Relaxed surfaces of TlBiP2Se6 (P21/c)

Miller indices refer to the conventional cell with roughly a = 12.6 Å, b = 7.5 Å, c = 12.3 Å, beta = 113.6°. A slab's termination, or an adsorbate's site, needn't be the most stable one. Unless it was free, the lattice is the bulk crystal's, which may come from another functional.

A (100) slab (4 Bi, 8 P, 24 Se and 4 Tl atoms), relaxed in r2SCAN+rVV10:
40
Lattice="7.513 0 0 0 12.3427 0 0 0 24.2155" pbc="T T F"
Se 2.025 0.796 7.333
Se 1.731 6.967 7.333
Tl 0.624 3.822 7.43
Tl 3.132 9.993 7.43
Se 5.993 1.411 8.185
Se 5.277 7.583 8.185
Se 3.68 4.305 8.532
Se 0.076 10.476 8.532
P 2.752 0.937 9.342
P 1.004 7.108 9.342
P 4.429 2.438 9.354
P 6.84 8.609 9.354
Se 0.082 5.259 10.164
Se 3.674 11.431 10.164
Bi 6.456 0.058 10.641
Bi 4.814 6.23 10.641
Se 1.337 1.84 10.773
Se 2.42 8.011 10.773
Se 5.166 2.522 11.437
Se 6.104 8.693 11.437
Se 2.347 4.776 12.778
Se 1.409 10.947 12.778
Se 6.176 5.457 13.443
Se 5.093 11.628 13.443
Bi 2.699 1.068 13.574
Bi 1.057 7.239 13.574
Se 7.431 2.038 14.052
Se 3.839 8.209 14.052
P 6.509 0.189 14.874
P 3.084 4.859 14.862
P 4.761 6.36 14.874
P 0.673 11.031 14.862
Se 3.833 2.992 15.684
Se 7.437 9.163 15.684
Se 1.52 5.886 16.031
Se 2.236 12.057 16.031
Tl 6.889 3.475 16.785
Tl 4.381 9.646 16.785
Se 5.782 0.33 16.883
Se 5.488 6.501 16.883

A (100) slab (4 Bi, 8 P, 24 Se and 4 Tl atoms), relaxed in r2SCAN+rVV10 with the first 16 atoms held:
40
Lattice="7.513 0 0 0 12.3427 0 0 0 24.6974" pbc="T T F"
Se 3.813 2.985 10.145
Se 7.457 9.156 10.145
Se 1.467 5.848 10.472
Se 2.289 12.019 10.472
Se 5.757 0.332 11.336
Se 5.512 6.504 11.336
Tl 6.937 3.406 11.463
Tl 4.333 9.578 11.463
Tl 3.18 5.017 13.235
Tl 0.576 11.188 13.235
Se 1.756 1.919 13.362
Se 2.001 8.091 13.362
Se 5.224 2.575 14.225
Se 6.046 8.747 14.225
Se 0.056 5.438 14.552
Se 3.7 11.609 14.552
Se 2.357 4.733 7.208
Se 1.399 10.904 7.208
Se 6.165 5.595 7.829
Se 5.105 11.767 7.829
Bi 2.759 1.103 8.207
Bi 0.997 7.275 8.207
Se 7.483 2.087 8.596
Se 3.787 8.259 8.596
P 3.077 4.861 9.246
P 0.679 11.033 9.246
P 6.509 0.232 9.294
P 4.76 6.403 9.294
P 1.004 2.02 15.403
P 2.753 8.191 15.403
P 6.834 3.562 15.451
P 4.436 9.733 15.451
Se 0.03 0.164 16.102
Se 3.726 6.335 16.102
Bi 4.754 1.148 16.491
Bi 6.516 7.32 16.491
Se 2.408 2.827 16.869
Se 1.348 8.999 16.869
Se 6.114 3.69 17.49
Se 5.156 9.861 17.49

A (001) slab (4 Bi, 8 P, 24 Se and 4 Tl atoms), relaxed in r2SCAN+rVV10:
40
Lattice="7.513 0 0 0 12.5835 0 0 0 24.3994" pbc="T T F"
Se 3.73 8.682 7.264
Se 0.057 2.548 7.393
Se 2.011 11.921 7.636
Se 1.391 6.013 7.767
Tl 4.413 1.798 8.375
Bi 6.315 8.409 8.54
Se 5.108 5.714 8.627
P 2.794 10.187 8.594
Se 6.096 11.401 8.568
P 0.706 4.091 8.679
P 4.482 10.836 9.937
P 6.541 4.751 10.036
Se 1.406 9.236 10.044
Se 2.278 3.571 10.145
Bi 2.57 6.443 10.259
Tl 0.633 0.648 10.372
Se 5.162 8.93 10.936
Se 5.742 3.024 11.04
Se 3.783 12.321 11.328
Se 7.411 6.29 11.388
Se 0.102 11.242 13.012
Se 3.73 5.212 13.071
Se 1.771 1.925 13.359
Se 2.351 8.602 13.464
Tl 6.88 4.301 14.027
Bi 4.943 11.09 14.141
Se 5.235 1.378 14.255
P 0.972 0.198 14.363
Se 6.107 8.296 14.355
P 3.031 6.696 14.462
P 6.807 0.858 15.72
Se 1.417 6.132 15.831
P 4.719 7.346 15.806
Se 2.405 11.818 15.772
Bi 1.198 9.124 15.86
Tl 3.1 3.151 16.025
Se 6.122 11.519 16.632
Se 5.502 5.612 16.763
Se 7.456 2.401 17.006
Se 3.783 8.851 17.135

A (101) slab (8 Bi, 16 P, 48 Se and 8 Tl atoms), relaxed in r2SCAN+rVV10 with the first 54 atoms held:
80
Lattice="7.513 0 0 0 20.8624 0 0 0 32.3547" pbc="T T F"
Se 5.224 5.315 11.722
Se 0.047 2.282 12.016
Se 7.457 13.054 11.958
Tl 3.18 7.897 12.246
P 0.7 15.058 12.301
P 0.974 4.265 12.394
Bi 2.672 17.815 12.512
Bi 4.841 2.76 13.023
P 6.539 16.31 13.141
P 6.813 5.517 13.234
Tl 4.333 12.678 13.289
Se 7.466 18.292 13.518
Se 0.056 7.52 13.576
Se 2.289 15.26 13.813
Se 2.34 0.431 13.923
Se 2.395 4.216 14.084
Se 2.001 10.389 14.05
Se 6.151 0.64 14.861
Se 5.757 15.329 14.895
Se 6.096 4.425 15.022
Se 6.046 10.459 15.132
Se 3.71 7.426 15.426
Se 3.813 18.198 15.368
Tl 0.576 13.041 15.656
P 3.056 20.202 15.711
P 2.783 9.408 15.804
Bi 1.084 2.096 15.922
Bi 6.429 7.904 16.433
P 4.73 0.591 16.551
P 4.457 10.661 16.644
Tl 6.937 17.821 16.699
Se 3.803 2.574 16.928
Se 3.7 12.664 16.986
Se 1.467 20.403 17.223
Se 1.417 5.575 17.333
Se 1.362 9.36 17.494
Se 1.756 15.533 17.46
Se 5.118 5.783 18.271
Se 5.512 20.473 18.305
Se 5.173 9.569 18.432
Se 5.224 15.602 18.542
Se 7.457 2.479 18.778
Se 0.047 12.57 18.836
P 0.7 4.483 19.121
Tl 3.18 18.184 19.066
P 0.974 14.552 19.214
Bi 2.672 7.24 19.332
Bi 4.841 13.047 19.843
P 6.539 5.735 19.961
Tl 4.333 2.103 20.109
P 6.813 15.804 20.054
Se 7.466 7.717 20.338
Se 0.056 17.808 20.396
Se 2.289 4.685 20.633
Se 1.94 0.006 7.249
Se 6.069 0.189 8.317
Se 3.751 18.024 8.651
Tl 0.692 2.553 8.877
P 2.768 19.97 8.979
P 4.438 0.403 9.765
Bi 6.386 18.568 9.819
Se 3.686 2.391 10.182
Se 1.427 16.192 10.541
Se 1.731 5.286 10.674
Se 1.417 19.981 10.745
Se 5.12 16.371 11.438
Se 5.164 20.2 11.62
Se 2.349 10.663 20.734
Se 2.393 14.492 20.917
Se 6.096 10.881 21.61
Se 5.782 4.713 21.681
Se 6.086 14.67 21.813
Se 3.827 7.609 22.173
Bi 1.127 12.294 22.536
P 3.075 9.597 22.589
P 4.745 10.892 23.376
Tl 6.821 7.447 23.478
Se 3.763 12.838 23.703
Se 1.444 9.811 24.038
Se 5.573 9.993 25.106

A (10-2) slab (8 Bi, 16 P, 48 Se and 8 Tl atoms), relaxed in r2SCAN+rVV10 with the first 40 atoms held:
80
Lattice="7.513 0 0 0 23.165 0 0 0 28.7576" pbc="T T F"
Bi 1.084 4.356 11.694
Bi 2.672 15.938 11.694
P 0.974 8.489 11.955
Se 1.756 10.497 11.999
P 2.783 20.071 11.955
Se 2.001 22.08 11.999
Se 3.803 3.69 12.588
Se 5.224 9.574 12.568
Se 7.466 15.273 12.588
Se 6.046 21.157 12.568
Se 2.395 6.973 12.705
Se 1.362 18.555 12.705
Se 6.096 6.242 13.329
Se 5.173 17.825 13.329
Se 7.457 2.012 13.372
Se 3.813 13.595 13.372
P 6.813 8.334 13.455
P 4.457 19.916 13.455
Tl 4.333 0.66 13.663
Tl 6.937 12.243 13.663
Tl 3.18 10.322 15.094
Tl 0.576 21.905 15.094
P 0.7 2.649 15.302
P 3.056 14.231 15.302
Se 1.417 4.741 15.428
Se 0.056 8.971 15.385
Se 2.34 16.323 15.428
Se 3.7 20.553 15.385
Se 5.118 4.01 16.052
Se 6.151 15.592 16.052
Se 2.289 1.408 16.19
Se 3.71 7.292 16.17
Se 1.467 12.991 16.19
Se 0.047 18.875 16.17
Se 5.757 0.485 16.759
P 6.539 2.494 16.803
Se 5.512 12.068 16.759
P 4.73 14.077 16.803
Bi 6.429 6.627 17.063
Bi 4.841 18.21 17.063
Se 3.749 2.535 7.25
Se 0.008 14.117 7.25
P 3.014 3.236 9.073
Tl 0.514 11.231 9.104
P 0.743 14.818 9.073
Tl 3.242 22.813 9.104
Se 2.356 5.356 9.33
Se 1.401 16.939 9.33
Se 6.126 4.608 9.897
Se 5.143 16.19 9.897
Se 1.372 2.077 10.002
Se 0.039 7.9 10.04
Se 2.385 13.659 10.002
Se 3.718 19.483 10.04
Se 5.502 1.1 10.645
P 4.656 3.083 10.627
Se 5.767 12.683 10.645
P 6.613 14.666 10.627
Bi 4.882 6.994 10.991
Bi 6.388 18.576 10.991
Bi 2.631 3.989 17.767
Bi 1.126 15.572 17.767
P 2.857 7.9 18.131
Se 2.011 9.882 18.113
P 0.9 19.482 18.131
Se 1.746 21.465 18.113
Se 7.474 3.082 18.718
Se 3.795 14.665 18.718
Se 6.141 8.906 18.756
Se 5.129 20.488 18.756
Se 1.387 6.375 18.86
Se 2.37 17.958 18.86
Se 5.157 5.627 19.428
Se 6.112 17.209 19.428
P 4.499 7.747 19.684
Tl 4.271 11.334 19.654
P 6.77 19.329 19.684
Tl 6.999 22.917 19.654
Se 3.764 8.448 21.508
Se 7.505 20.03 21.508
